Relaxed structures: I-42d AgGaTe2(101) on R-3 CaSnF6(01-12)

2 cells of AgGaTe2(101) on 3 of CaSnF6(01-12), with [1-1-1] along [20-2-1]; the film is strained by +4.5% and +1.6% in the plane and −2.9% along its normal. The learned potential PET-MAD placed the film on the substrate, for up to three pairs of terminations. DFT then relaxed up to 6 Å on each side of the interface, with the rest of the substrate held and the rest of the film rigid, and the same atoms of each slab alone.

The interface (16 Ag, 15 Ca, 90 F, 16 Ga, 15 Sn and 32 Te atoms), relaxed in r2SCAN+rVV10:
184
Lattice="5.1763 5.8886 0 -10.3526 5.8886 0 0 0 53.76" pbc="T T F"
F -6.839 5.85 6.548
F -1.663 5.85 6.548
F 3.514 5.85 6.548
F -3.414 3.859 7.665
F 1.763 3.859 7.665
F -9.321 6.584 7.729
F -4.145 6.584 7.729
F 1.031 6.584 7.729
F -3.414 9.747 7.665
Sn -7.704 5.557 8.236
Sn -2.528 5.557 8.236
Sn 2.648 5.557 8.236
Ca 0.065 2.577 8.352
Ca -5.112 8.466 8.352
Ca 0.065 8.466 8.352
F -1.737 1.381 8.892
F -6.169 4.454 8.857
F -0.992 4.454 8.857
F -6.913 7.269 8.892
F -1.737 7.269 8.892
F -6.168 10.342 8.857
F -8.467 5.275 10.046
F -3.291 5.275 10.046
F 1.885 5.275 10.046
F 0.813 2.3 10.403
F -4.363 8.189 10.403
F 0.813 8.189 10.403
F -1.585 3.021 11.594
F -5.976 6.192 11.586
F -0.799 6.192 11.586
F 4.377 6.192 11.586
F -6.762 8.909 11.594
F -1.585 8.909 11.594
Sn 0 2.008 12.179
Ca -7.764 4.952 12.179
Ca -2.588 4.952 12.179
Ca 2.588 4.952 12.179
Sn -5.176 7.896 12.179
Sn 0 7.896 12.179
F -4.375 3.715 12.774
F 0.801 3.715 12.774
F -8.758 6.887 12.768
F -3.581 6.887 12.768
F 1.595 6.887 12.768
F -4.375 9.603 12.774
F -0.794 1.703 13.964
F -5.97 7.591 13.964
F -0.794 7.591 13.964
F -6.971 4.588 14.256
F -1.794 4.588 14.256
F 3.382 4.588 14.256
F -3.389 2.576 15.446
F 1.787 2.576 15.446
F -3.389 8.464 15.446
F -4.183 5.292 15.452
F 0.993 5.292 15.452
F -4.183 11.18 15.452
Ca 0 1.338 16.041
Sn -2.588 4.283 16.041
Sn 2.588 4.283 16.041
Ca -5.176 7.227 16.041
Ca 0 7.227 16.041
Sn -2.588 10.171 16.041
F -0.993 3.273 16.631
F -6.963 5.99 16.637
F -1.787 5.99 16.637
F 3.389 5.99 16.637
F -6.169 9.162 16.631
F -0.993 9.162 16.631
F -3.382 3.978 17.826
F 1.794 3.978 17.826
F -3.382 9.866 17.826
F 0.794 0.974 18.119
F -4.382 6.863 18.119
F 0.794 6.863 18.119
F -1.595 1.678 19.314
F -5.978 4.851 19.308
F -0.801 4.851 19.308
F -6.771 7.567 19.314
F -1.595 7.567 19.314
F -5.978 10.739 19.308
Sn 0 0.669 19.904
Ca -2.588 3.614 19.904
Ca 2.588 3.614 19.904
Sn -5.176 6.558 19.904
Sn 0 6.558 19.904
Ca -2.588 9.502 19.904
F 1.684 5.639 20.322
F 0.812 2.36 20.48
F -8.771 5.54 20.511
F -3.592 5.544 20.484
F -4.348 8.236 20.505
F 0.757 8.284 20.498
F -5.961 6.211 21.697
F -0.702 6.171 21.698
F 4.437 6.271 21.71
F -6.7 9.05 21.9
F -2.009 9.272 22.043
F -2.057 3.284 22.075
F 1.329 4.182 22.448
F -8.514 7.321 23.136
F -3.635 7.139 23.227
F 1.741 7.145 23.404
Sn 2.629 3.191 23.584
F -4.275 4.015 23.603
F -4.218 9.853 23.559
Ca -10.206 6.037 23.744
Ca 0.132 5.643 23.761
Ca -5.407 5.925 23.83
Sn -2.635 8.723 23.824
Sn -2.62 2.968 23.948
F -1.026 7.654 23.972
F -0.877 2.038 24.214
F 3.542 4.836 24.159
F -1.77 4.705 24.365
F -6.337 7.947 24.451
F -6.952 4.459 24.565
F 1.296 3.754 24.921
F -3.305 8.231 25.664
F -2.983 2.636 25.807
Te -8.58 6.864 26.685
Te -0.407 6.959 26.82
Te -4.579 5.232 27.402
Ga -2.886 7.284 27.439
Te 3.195 5.057 27.663
Ga -0.462 1.239 27.9
Ga -7.029 5.603 28.41
Ga 0.772 5.537 28.595
Te -3.143 9.236 29.15
Te -0.746 3.394 29.248
Ag -3.5 3.937 29.665
Ag -5.84 9.696 29.784
Te -7.015 7.251 30.501
Te 0.769 7.277 30.569
Ag 0.715 2.021 31.211
Ag -1.856 7.899 31.245
Te -3.263 5.586 31.961
Te 4.501 5.586 31.961
Ga -5.799 6.155 32.593
Ga 1.965 6.155 32.593
Te 0.577 3.952 33.248
Te -2.011 9.841 33.248
Ga -1.976 4.361 33.919
Ga -4.564 10.25 33.919
Te -3.229 2.067 34.538
Te -5.817 7.955 34.538
Ag 1.877 2.523 35.267
Ag -0.711 8.412 35.267
Te -9.765 6.03 35.967
Te -2.001 6.03 35.967
Ag -4.629 6.626 36.686
Ag 3.136 6.626 36.686
Te -6.048 4.319 37.396
Te 1.716 4.319 37.396
Ga -8.584 4.887 38.028
Ga -0.82 4.887 38.028
Te -2.208 2.685 38.683
Te -4.796 8.573 38.683
Ga -4.761 3.094 39.354
Ga -7.349 8.983 39.354
Te -8.602 6.688 39.973
Te -0.838 6.688 39.973
Ag -0.908 1.256 40.702
Ag -3.496 7.144 40.702
Te -4.786 4.763 41.402
Te 2.978 4.763 41.402
Ag -7.414 5.358 42.121
Ag 0.351 5.358 42.121
Te -1.031 3.067 42.831
Te -3.619 8.956 42.831
Ga -3.541 3.672 43.464
Ga -6.129 9.561 43.464
Te -7.524 7.35 44.089
Te 0.24 7.35 44.089
Ga 0.281 1.935 44.851
Ga -2.307 7.823 44.851
Te -3.702 5.55 45.356
Te 4.063 5.55 45.356
Ag -6.597 5.351 45.706
Ag 1.168 5.351 45.706
Ag -1.572 4.428 46.425
Ag -4.161 10.317 46.425
Te 0.578 3.111 47.149
Te -2.01 9 47.149

The strained slab of I-42d AgGaTe2(101) alone (16 Ag, 16 Ga and 32 Te atoms), relaxed in r2SCAN+rVV10:
64
Lattice="5.1763 5.8886 0 -10.3526 5.8886 0 0 0 33.6" pbc="T T F"
Te -8.385 6.784 6.537
Te -0.621 6.783 6.537
Te -4.511 5.102 7.507
Te 3.253 5.103 7.507
Ga -0.234 1.176 7.788
Ga -2.823 7.064 7.788
Ga -6.964 5.608 8.375
Ga 0.8 5.608 8.375
Te -0.615 3.364 9.083
Te -3.203 9.252 9.082
Ag -3.337 3.817 9.691
Ag -5.925 9.706 9.691
Te -7.011 7.238 10.457
Te 0.754 7.238 10.457
Ag 0.715 2.006 11.135
Ag -1.874 7.895 11.135
Te -3.255 5.568 11.886
Te 4.51 5.568 11.886
Ga -5.791 6.136 12.518
Ga 1.974 6.137 12.518
Te 0.585 3.934 13.173
Te -2.003 9.822 13.173
Ga -1.968 4.343 13.844
Ga -4.556 10.232 13.844
Te -3.221 2.049 14.463
Te -5.809 7.937 14.463
Ag 1.886 2.505 15.191
Ag -0.703 8.393 15.191
Te -9.757 6.012 15.891
Te -1.993 6.012 15.891
Ag -4.621 6.607 16.611
Ag 3.144 6.607 16.611
Te -6.04 4.3 17.321
Te 1.724 4.3 17.321
Ga -0.811 4.869 17.952
Ga -3.4 10.758 17.952
Te -2.2 2.666 18.608
Te -4.788 8.555 18.608
Ga -4.753 3.076 19.279
Ga -7.341 8.964 19.279
Te -8.594 6.67 19.898
Te -0.829 6.67 19.898
Ag -0.9 1.238 20.626
Ag -3.488 7.126 20.626
Te -4.778 4.745 21.326
Te 2.987 4.745 21.326
Ag -7.406 5.34 22.046
Ag 0.359 5.34 22.046
Te -1.023 3.049 22.755
Te -3.611 8.937 22.755
Ga -3.533 3.654 23.389
Ga -6.121 9.543 23.389
Te -7.516 7.332 24.014
Te 0.248 7.332 24.014
Ga 0.29 1.916 24.776
Ga -2.299 7.805 24.776
Te -3.694 5.532 25.281
Te 4.071 5.532 25.281
Ag -6.588 5.332 25.631
Ag 1.176 5.332 25.631
Ag -1.564 4.41 26.35
Ag -4.152 10.299 26.35
Te 0.586 3.093 27.074
Te -2.002 8.981 27.074

The interface (16 Ag, 15 Ca, 90 F, 16 Ga, 15 Sn and 32 Te atoms), relaxed in r2SCAN+rVV10:
184
Lattice="5.1763 5.8886 0 -10.3526 5.8886 0 0 0 56" pbc="T T F"
F -6.839 5.85 7.585
F -1.663 5.85 7.585
F 3.514 5.85 7.585
F -3.414 3.859 8.702
F 1.763 3.859 8.702
F -3.414 9.747 8.702
F -9.321 6.584 8.766
F -4.145 6.584 8.766
F 1.031 6.584 8.766
Sn -7.704 5.557 9.273
Sn -2.528 5.557 9.273
Sn 2.648 5.557 9.273
Ca 0.065 2.577 9.389
Ca -5.112 8.466 9.389
Ca 0.065 8.466 9.389
F -1.737 1.381 9.929
F -6.169 4.454 9.894
F -0.992 4.454 9.894
F -6.913 7.269 9.929
F -1.737 7.269 9.929
F -6.168 10.342 9.894
F -8.467 5.275 11.083
F -3.291 5.275 11.083
F 1.885 5.275 11.083
F 0.813 2.3 11.44
F -4.363 8.189 11.44
F 0.813 8.189 11.44
F -1.585 3.021 12.631
F -5.976 6.192 12.623
F -0.799 6.192 12.623
F 4.377 6.192 12.623
F -6.762 8.909 12.631
F -1.585 8.909 12.631
Sn 0 2.008 13.216
Ca -7.764 4.952 13.216
Ca -2.588 4.952 13.216
Ca 2.588 4.952 13.216
Sn -5.176 7.896 13.216
Sn 0 7.896 13.216
F -4.375 3.715 13.811
F 0.801 3.715 13.811
F -8.758 6.887 13.805
F -3.581 6.887 13.805
F 1.595 6.887 13.805
F -4.375 9.603 13.811
F -0.794 1.703 15.001
F -5.97 7.591 15.001
F -0.794 7.591 15.001
F -6.971 4.588 15.293
F -1.794 4.588 15.293
F 3.382 4.588 15.293
F -3.389 2.576 16.483
F 1.787 2.576 16.483
F -4.183 5.292 16.489
F 0.993 5.292 16.489
F -3.389 8.464 16.483
F -4.183 11.18 16.489
Ca 0 1.338 17.078
Sn -2.588 4.283 17.078
Sn 2.588 4.283 17.078
Ca -5.176 7.227 17.078
Ca 0 7.227 17.078
Sn -2.588 10.171 17.078
F -0.993 3.273 17.668
F -6.963 5.99 17.674
F -1.787 5.99 17.674
F 3.389 5.99 17.674
F -6.169 9.162 17.668
F -0.993 9.162 17.668
F -3.382 3.978 18.863
F 1.794 3.978 18.863
F -3.382 9.866 18.863
F 0.794 0.974 19.156
F -4.382 6.863 19.156
F 0.794 6.863 19.156
F -5.978 4.851 20.346
F -0.801 4.851 20.346
F -5.978 10.739 20.346
F -1.595 1.678 20.351
F -6.771 7.567 20.351
F -1.595 7.567 20.351
Sn 0 0.669 20.941
Ca -2.588 3.614 20.941
Ca 2.588 3.614 20.941
Sn -5.176 6.558 20.941
Sn 0 6.558 20.941
Ca -2.588 9.502 20.941
F 0.804 2.369 21.533
F 1.587 5.545 21.523
F -8.755 5.555 21.507
F -3.583 5.554 21.516
F -4.39 8.276 21.502
F 0.802 8.251 21.538
F -0.796 6.237 22.712
F -5.934 6.3 22.746
F 4.444 6.256 22.751
F -1.878 3.073 22.991
F -1.845 9.362 23.022
F -7.055 9.185 23.11
F -4.292 3.985 24.012
F -3.384 7.318 24.038
F 1.74 7.057 24.316
F 1.02 4.017 24.39
F -8.534 7.219 24.427
F -4.081 10.061 24.494
Ca -5.04 5.983 24.747
Sn -2.758 2.97 24.755
Ca -0.099 5.872 24.791
Sn -2.499 8.923 24.824
Ca -0.023 0.194 24.867
Sn 2.656 3.04 24.966
F -2.033 4.8 25.04
F -0.847 7.904 25.145
F -6.08 7.868 25.415
F -1.116 2.088 25.461
F -6.725 4.649 25.508
F 3.49 4.768 25.451
F -3.565 2.965 26.508
F -3.192 8.227 26.496
F 1.93 2.967 26.757
Te -8.945 5.714 27.925
Te -1.033 5.631 27.99
Ag -1.593 3.076 28.347
Ag -4.333 9.089 28.492
Ag 1.11 4.394 29.073
Ag -6.822 4.593 29.208
Te -4.84 6.73 29.596
Te 2.901 6.714 29.583
Ga 0.278 0.363 30.189
Ga -2.248 6.239 30.192
Te -0.936 8.485 30.901
Te 1.673 2.551 30.951
Ga -3.543 2.155 31.508
Ga -6.117 8.047 31.531
Te -2.326 4.464 32.154
Te -4.915 10.361 32.16
Ag 0.301 4.012 32.894
Ag -2.287 9.901 32.894
Te -6.173 6.393 33.594
Te 1.591 6.393 33.594
Ag -3.545 5.798 34.313
Ag 4.219 5.798 34.313
Te 0.463 2.217 35.023
Te -2.125 8.105 35.023
Ga -7.354 7.536 35.654
Ga 0.41 7.536 35.654
Te -3.378 3.85 36.31
Te -5.966 9.739 36.31
Ga -0.825 3.441 36.981
Ga -3.413 9.33 36.981
Te -7.336 5.736 37.6
Te 0.428 5.736 37.6
Ag -4.678 5.279 38.328
Ag 3.087 5.279 38.328
Te -0.8 1.772 39.029
Te -3.388 7.661 39.029
Ag -8.524 7.065 39.748
Ag -0.76 7.065 39.748
Te -4.517 3.484 40.458
Te -7.105 9.373 40.458
Ga -1.981 2.915 41.089
Ga -4.569 8.804 41.089
Te -8.357 5.118 41.745
Te -0.593 5.118 41.745
Ga -5.804 4.708 42.416
Ga 1.96 4.708 42.416
Te -4.551 7.003 43.034
Te 3.213 7.003 43.034
Ag -9.664 6.551 43.78
Ag -1.899 6.551 43.78
Te 1.95 3.052 44.467
Te -0.639 8.94 44.467
Ag -3.265 2.236 45.264
Ag -5.853 8.125 45.264
Te -1.82 4.608 45.806
Te -4.408 10.496 45.806
Ga -7.002 4.169 46.558
Ga 0.763 4.169 46.558
Ga -0.597 0.459 47.157
Ga -3.185 6.348 47.157
Te -5.775 6.365 47.448
Te 1.99 6.365 47.448
Te 0.711 2.291 48.38
Te -1.877 8.18 48.38

The strained slab of I-42d AgGaTe2(101) alone (16 Ag, 16 Ga and 32 Te atoms), relaxed in r2SCAN+rVV10:
64
Lattice="5.1763 5.8886 0 -10.3526 5.8886 0 0 0 33.6" pbc="T T F"
Te -8.941 5.642 6.552
Te -1.177 5.642 6.551
Ag -1.644 3.151 7.219
Ag -4.232 9.039 7.219
Ag -6.884 4.603 7.995
Ag 0.882 4.604 7.994
Te -4.866 6.721 8.307
Te 2.899 6.721 8.307
Ga -10.031 6.206 8.829
Ga -2.266 6.205 8.829
Te 1.652 2.556 9.599
Te -0.937 8.444 9.599
Ga -3.545 2.167 10.228
Ga -6.133 8.056 10.228
Te -2.331 4.474 10.846
Te -4.919 10.363 10.846
Ag 0.299 4.001 11.58
Ag -2.289 9.89 11.58
Te -6.176 6.383 12.28
Te 1.589 6.383 12.28
Ag -3.548 5.787 12.999
Ag 4.217 5.787 12.999
Te 0.46 2.206 13.71
Te -2.128 8.095 13.71
Ga -7.357 7.526 14.341
Ga 0.408 7.526 14.341
Te -3.38 3.84 14.997
Te -5.968 9.728 14.997
Ga -0.828 3.43 15.668
Ga -3.416 9.319 15.668
Te -7.339 5.725 16.286
Te 0.426 5.725 16.286
Ag -4.681 5.269 17.015
Ag 3.084 5.269 17.015
Te -0.803 1.761 17.715
Te -3.391 7.65 17.715
Ag -8.527 7.055 18.434
Ag -0.763 7.055 18.434
Te -4.52 3.473 19.145
Te -7.108 9.362 19.145
Ga -1.984 2.904 19.776
Ga -4.572 8.793 19.776
Te -8.36 5.107 20.432
Te -0.595 5.107 20.432
Ga -5.807 4.698 21.102
Ga 1.958 4.698 21.102
Te -4.554 6.992 21.721
Te 3.211 6.992 21.721
Ag -9.666 6.54 22.467
Ag -1.902 6.54 22.467
Te 1.947 3.041 23.154
Te -0.641 8.93 23.154
Ag -3.268 2.225 23.95
Ag -5.856 8.114 23.95
Te -1.822 4.597 24.493
Te -4.41 10.486 24.493
Ga -7.005 4.158 25.245
Ga 0.76 4.158 25.245
Ga -0.599 0.449 25.843
Ga -3.187 6.337 25.843
Te -5.777 6.354 26.135
Te 1.987 6.354 26.135
Te 0.709 2.28 27.067
Te -1.879 8.169 27.067
